Relaxed structures: P42/mnm MgF2(110) on F-43m BAs(111)B

4 cells of MgF2(110) on 8 of BAs(111)B, with [1-10] along [10-1]; the film is strained by +4.2% and −3.3% in the plane and +0.7% along its normal. The learned potential PET-MAD placed the film on the substrate, for up to three pairs of terminations. DFT then relaxed up to 6 Å on each side of the interface, with the rest of the substrate held and the rest of the film rigid, and the same atoms of each slab alone.

The interface (64 As, 64 B, 96 F and 48 Mg atoms), relaxed in r2SCAN+rVV10:
272
Lattice="6.7606 0 0 0 11.7097 0 0 0 56" pbc="T T F"
B 1.694 1.057 7.455
B 0.07 3.866 7.454
B 3.316 3.871 7.456
B 5.074 6.912 7.455
B 3.451 9.72 7.454
B 6.696 9.726 7.456
As 3.495 1.893 7.595
As 6.648 1.885 7.597
As 1.692 5.016 7.595
As 0.115 7.748 7.595
As 3.268 7.74 7.597
As 5.073 10.87 7.595
As 5.074 4.883 7.656
As 1.694 10.738 7.656
B 3.39 1.949 9.745
B 6.756 1.949 9.745
B 1.693 4.89 9.744
B 0.009 7.804 9.745
B 3.376 7.804 9.745
B 5.074 10.744 9.744
B 5.074 4.881 9.802
B 1.694 10.736 9.802
As 1.693 2.931 10.436
As 5.073 8.786 10.436
As 3.387 0.005 10.45
As 6.76 0.005 10.451
As 5.073 2.926 10.45
As 0.007 5.86 10.45
As 3.38 5.86 10.451
As 1.693 8.781 10.45
B 0 0 12.508
B 3.38 0 12.508
B 1.69 2.927 12.508
B 5.07 2.927 12.508
B 0 5.855 12.508
B 3.38 5.855 12.508
B 1.69 8.782 12.508
B 5.07 8.782 12.508
As 1.69 0.976 13.198
As 5.07 0.976 13.198
As 0 3.903 13.198
As 3.38 3.903 13.198
As 1.69 6.831 13.198
As 5.07 6.831 13.198
As 0 9.758 13.198
As 3.38 9.758 13.198
B 1.69 0.976 15.268
B 5.07 0.976 15.268
B 0 3.903 15.268
B 3.38 3.903 15.268
B 1.69 6.831 15.268
B 5.07 6.831 15.268
B 0 9.758 15.268
B 3.38 9.758 15.268
As 0 1.952 15.958
As 3.38 1.952 15.958
As 1.69 4.879 15.958
As 5.07 4.879 15.958
As 0 7.807 15.958
As 3.38 7.807 15.958
As 1.69 10.734 15.958
As 5.07 10.734 15.958
B 0 1.952 18.028
B 3.38 1.952 18.028
B 1.69 4.879 18.028
B 5.07 4.879 18.028
B 0 7.807 18.028
B 3.38 7.807 18.028
B 1.69 10.734 18.028
B 5.07 10.734 18.028
As 0 0 18.718
As 3.38 0 18.718
As 1.69 2.927 18.718
As 5.07 2.927 18.718
As 0 5.855 18.718
As 3.38 5.855 18.718
As 1.69 8.782 18.718
As 5.07 8.782 18.718
B 0 0 20.788
B 3.38 0 20.788
B 1.69 2.927 20.788
B 5.07 2.927 20.788
B 0 5.855 20.788
B 3.38 5.855 20.788
B 1.69 8.782 20.788
B 5.07 8.782 20.788
As 1.69 0.976 21.478
As 5.07 0.976 21.478
As 0 3.903 21.478
As 3.38 3.903 21.478
As 1.69 6.831 21.478
As 5.07 6.831 21.478
As 0 9.758 21.478
As 3.38 9.758 21.478
B 3.401 3.894 23.532
B 6.736 3.893 23.532
B 1.689 6.856 23.525
B 1.688 0.986 23.576
B 5.068 1 23.554
B 5.068 6.822 23.569
B 0.017 9.743 23.551
B 3.359 9.743 23.551
As 1.688 4.886 24.055
As 5.069 10.732 24.124
As 3.383 1.96 24.293
As 6.753 1.959 24.293
As 5.068 4.869 24.296
As 3.381 7.799 24.274
As 6.756 7.798 24.273
As 1.688 10.744 24.266
B 1.687 4.88 25.991
B 5.066 10.737 26.098
B 3.446 2.009 26.416
B 6.686 2.01 26.416
B 5.066 4.795 26.421
B 0.074 7.827 26.375
B 3.298 7.828 26.375
B 1.685 10.658 26.358
As 1.686 3.041 26.954
As 0.085 5.795 27.002
As 3.287 5.795 27.003
As 5.067 8.774 27.044
As 3.384 11.706 27.024
As 6.746 11.706 27.023
As 1.686 8.796 27.159
As 5.066 2.925 27.306
B 5.065 10.745 27.829
B 1.684 4.835 28.064
F 1.675 1.821 29.601
F 1.681 4.771 29.569
F 1.677 10.636 29.577
F 1.67 7.56 29.676
Mg 1.675 9.141 30.701
F 3.763 9.116 30.744
F 6.349 9.116 30.748
Mg 5.056 10.61 30.724
Mg 1.676 0.34 30.778
F 3.762 0.384 30.771
F 6.351 0.383 30.774
Mg 5.057 1.832 30.816
Mg 1.676 3.207 30.846
F 3.739 3.311 30.794
F 6.374 3.312 30.797
F 3.767 6.189 30.786
F 6.345 6.187 30.787
Mg 5.055 4.736 30.921
Mg 1.675 6.245 30.942
Mg 5.056 7.683 30.915
F 1.675 4.713 32.132
F 1.676 10.58 32.138
F 1.676 1.788 32.177
F 1.676 7.72 32.199
F 5.054 1.84 32.806
F 5.054 7.663 32.844
F 5.053 10.594 32.778
F 5.053 4.752 32.852
Mg 5.053 0.349 34.102
F 0.325 0.353 34.135
F 3.022 0.353 34.136
Mg 1.673 1.806 34.133
F 0.332 3.283 34.13
F 3.015 3.283 34.131
Mg 5.053 3.274 34.145
Mg 1.673 4.74 34.134
F 0.335 6.205 34.12
F 3.012 6.205 34.122
Mg 1.673 7.69 34.143
Mg 5.053 9.156 34.126
Mg 1.673 10.599 34.099
Mg 5.053 6.215 34.16
F 0.322 9.141 34.153
F 3.025 9.141 34.154
F 5.053 1.821 35.434
F 5.053 4.748 35.434
F 5.053 7.676 35.434
F 5.053 10.603 35.434
F 1.673 1.821 36.107
F 1.673 4.749 36.107
F 1.673 7.676 36.107
F 1.673 10.604 36.107
Mg 1.673 0.358 37.404
F 3.714 0.363 37.406
F 6.395 0.356 37.404
Mg 5.054 1.824 37.404
Mg 1.673 3.285 37.404
F 3.714 3.29 37.406
F 6.395 3.283 37.404
Mg 5.054 4.751 37.404
Mg 1.673 6.213 37.404
F 3.714 6.218 37.406
F 6.395 6.211 37.404
Mg 5.054 7.679 37.404
Mg 1.673 9.14 37.404
F 3.714 9.145 37.406
F 6.395 9.138 37.404
Mg 5.054 10.606 37.404
F 1.673 1.821 38.7
F 1.673 4.748 38.7
F 1.673 7.676 38.7
F 1.673 10.603 38.7
F 5.053 1.821 39.373
F 5.053 4.749 39.373
F 5.053 7.676 39.373
F 5.053 10.604 39.373
F 0.333 0.363 40.671
F 3.015 0.356 40.67
Mg 5.053 0.358 40.669
Mg 1.674 1.824 40.669
F 0.333 3.29 40.671
F 3.015 3.283 40.67
Mg 5.053 3.285 40.669
Mg 1.674 4.751 40.669
F 0.333 6.218 40.671
F 3.015 6.211 40.67
Mg 5.053 6.213 40.669
Mg 1.674 7.679 40.669
F 0.333 9.145 40.671
F 3.015 9.138 40.67
Mg 5.053 9.14 40.669
Mg 1.674 10.606 40.669
F 5.053 1.821 41.965
F 5.053 4.748 41.965
F 5.053 7.676 41.965
F 5.053 10.603 41.965
F 1.673 1.821 42.638
F 1.673 4.749 42.638
F 1.673 7.676 42.638
F 1.673 10.604 42.638
Mg 1.673 0.358 43.91
Mg 1.673 3.285 43.91
Mg 1.673 6.213 43.91
Mg 1.673 9.14 43.91
F 3.708 0.358 43.955
F 6.402 0.357 43.953
Mg 5.054 1.822 43.987
F 3.708 3.285 43.955
F 6.402 3.285 43.953
Mg 5.054 4.749 43.987
F 3.708 6.212 43.955
F 6.402 6.212 43.953
Mg 5.054 7.677 43.987
F 3.708 9.14 43.955
F 6.402 9.14 43.953
Mg 5.054 10.604 43.987
F 1.671 1.82 45.221
F 1.671 4.748 45.221
F 1.671 7.675 45.221
F 1.671 10.603 45.221
F 5.055 1.822 45.97
F 5.055 4.75 45.97
F 5.055 7.677 45.97
F 5.055 10.604 45.97
Mg 1.675 1.822 47.138
Mg 1.675 4.749 47.138
Mg 1.675 7.677 47.138
Mg 1.675 10.604 47.138
F 0.404 0.357 47.344
F 2.946 0.358 47.349
F 0.404 3.284 47.344
F 2.946 3.285 47.349
F 0.404 6.212 47.344
F 2.946 6.213 47.349
F 0.404 9.139 47.344
F 2.946 9.14 47.349
Mg 5.055 0.359 47.375
Mg 5.055 3.287 47.375
Mg 5.055 6.214 47.375
Mg 5.055 9.141 47.375
F 5.052 1.822 48.555
F 5.052 4.75 48.555
F 5.052 7.677 48.555
F 5.052 10.605 48.555

The strained slab of P42/mnm MgF2(110) alone (96 F and 48 Mg atoms), relaxed in r2SCAN+rVV10:
144
Lattice="6.7606 0 0 0 11.7097 0 0 0 33.6" pbc="T T F"
F 1.67 1.834 7.287
F 1.67 4.762 7.287
F 1.67 7.689 7.287
F 1.67 10.617 7.287
Mg 1.671 0.371 8.451
F 3.781 0.37 8.498
F 6.321 0.37 8.498
Mg 1.671 3.298 8.451
F 3.781 3.297 8.498
F 6.321 3.297 8.498
Mg 1.671 6.225 8.451
F 3.781 6.225 8.498
F 6.321 6.225 8.498
Mg 1.671 9.153 8.451
F 3.781 9.152 8.498
F 6.321 9.152 8.498
Mg 5.051 1.834 8.693
Mg 5.051 4.761 8.693
Mg 5.051 7.689 8.693
Mg 5.051 10.616 8.693
F 1.671 1.834 9.87
F 1.671 4.762 9.87
F 1.671 7.689 9.87
F 1.671 10.617 9.87
F 5.05 1.834 10.615
F 5.05 4.761 10.615
F 5.05 7.689 10.615
F 5.05 10.616 10.615
Mg 1.67 1.834 11.848
Mg 1.67 4.761 11.848
Mg 1.67 7.689 11.848
Mg 1.67 10.616 11.848
F 0.322 0.37 11.885
F 3.018 0.37 11.885
Mg 5.051 0.37 11.922
F 0.322 3.297 11.885
F 3.018 3.297 11.885
Mg 5.051 3.297 11.922
F 0.322 6.225 11.885
F 3.018 6.225 11.885
Mg 5.051 6.225 11.922
F 0.322 9.152 11.885
F 3.018 9.152 11.885
Mg 5.051 9.152 11.922
F 5.05 1.834 13.197
F 5.05 4.761 13.197
F 5.05 7.689 13.197
F 5.05 10.616 13.197
F 1.67 1.834 13.87
F 1.67 4.761 13.87
F 1.67 7.689 13.87
F 1.67 10.616 13.87
Mg 1.67 0.371 15.167
F 3.711 0.376 15.168
F 6.392 0.368 15.167
Mg 5.052 1.836 15.166
Mg 1.67 3.298 15.167
F 3.711 3.303 15.168
F 6.392 3.296 15.167
Mg 5.052 4.764 15.166
Mg 1.67 6.226 15.167
F 3.711 6.23 15.168
F 6.392 6.223 15.167
Mg 5.052 7.691 15.166
Mg 1.67 9.153 15.167
F 3.711 9.158 15.168
F 6.392 9.151 15.167
Mg 5.052 10.619 15.166
F 1.67 1.834 16.463
F 1.67 4.761 16.463
F 1.67 7.689 16.463
F 1.67 10.616 16.463
F 5.051 1.834 17.136
F 5.051 4.761 17.136
F 5.051 7.689 17.136
F 5.051 10.616 17.136
F 0.331 0.376 18.434
F 3.012 0.368 18.432
Mg 5.051 0.371 18.432
Mg 1.671 1.836 18.432
F 0.331 3.303 18.434
F 3.012 3.296 18.432
Mg 5.051 3.298 18.432
Mg 1.671 4.764 18.432
F 0.331 6.23 18.434
F 3.012 6.223 18.432
Mg 5.051 6.226 18.432
Mg 1.671 7.691 18.432
F 0.331 9.158 18.434
F 3.012 9.151 18.432
Mg 5.051 9.153 18.432
Mg 1.671 10.619 18.432
F 5.05 1.834 19.728
F 5.05 4.761 19.728
F 5.05 7.689 19.728
F 5.05 10.616 19.728
F 1.67 1.834 20.401
F 1.67 4.761 20.401
F 1.67 7.689 20.401
F 1.67 10.616 20.401
Mg 1.67 0.37 21.673
F 3.705 0.37 21.718
F 6.399 0.37 21.716
Mg 1.67 3.298 21.673
F 3.705 3.298 21.718
F 6.399 3.298 21.716
Mg 1.67 6.225 21.673
F 3.705 6.225 21.718
F 6.399 6.225 21.716
Mg 1.67 9.153 21.673
F 3.705 9.152 21.718
F 6.399 9.152 21.716
Mg 5.052 1.835 21.75
Mg 5.052 4.762 21.75
Mg 5.052 7.689 21.75
Mg 5.052 10.617 21.75
F 1.668 1.833 22.983
F 1.668 4.761 22.983
F 1.668 7.688 22.983
F 1.668 10.615 22.983
F 5.052 1.835 23.733
F 5.052 4.762 23.733
F 5.052 7.69 23.733
F 5.052 10.617 23.733
Mg 1.672 1.835 24.901
Mg 1.672 4.762 24.901
Mg 1.672 7.689 24.901
Mg 1.672 10.617 24.901
F 0.401 0.369 25.107
F 2.944 0.371 25.112
Mg 5.052 0.372 25.138
F 0.401 3.297 25.107
F 2.944 3.298 25.112
Mg 5.052 3.299 25.138
F 0.401 6.224 25.107
F 2.944 6.225 25.112
Mg 5.052 6.227 25.138
F 0.401 9.152 25.107
F 2.944 9.153 25.112
Mg 5.052 9.154 25.138
F 5.049 1.835 26.318
F 5.049 4.763 26.318
F 5.049 7.69 26.318
F 5.049 10.617 26.318
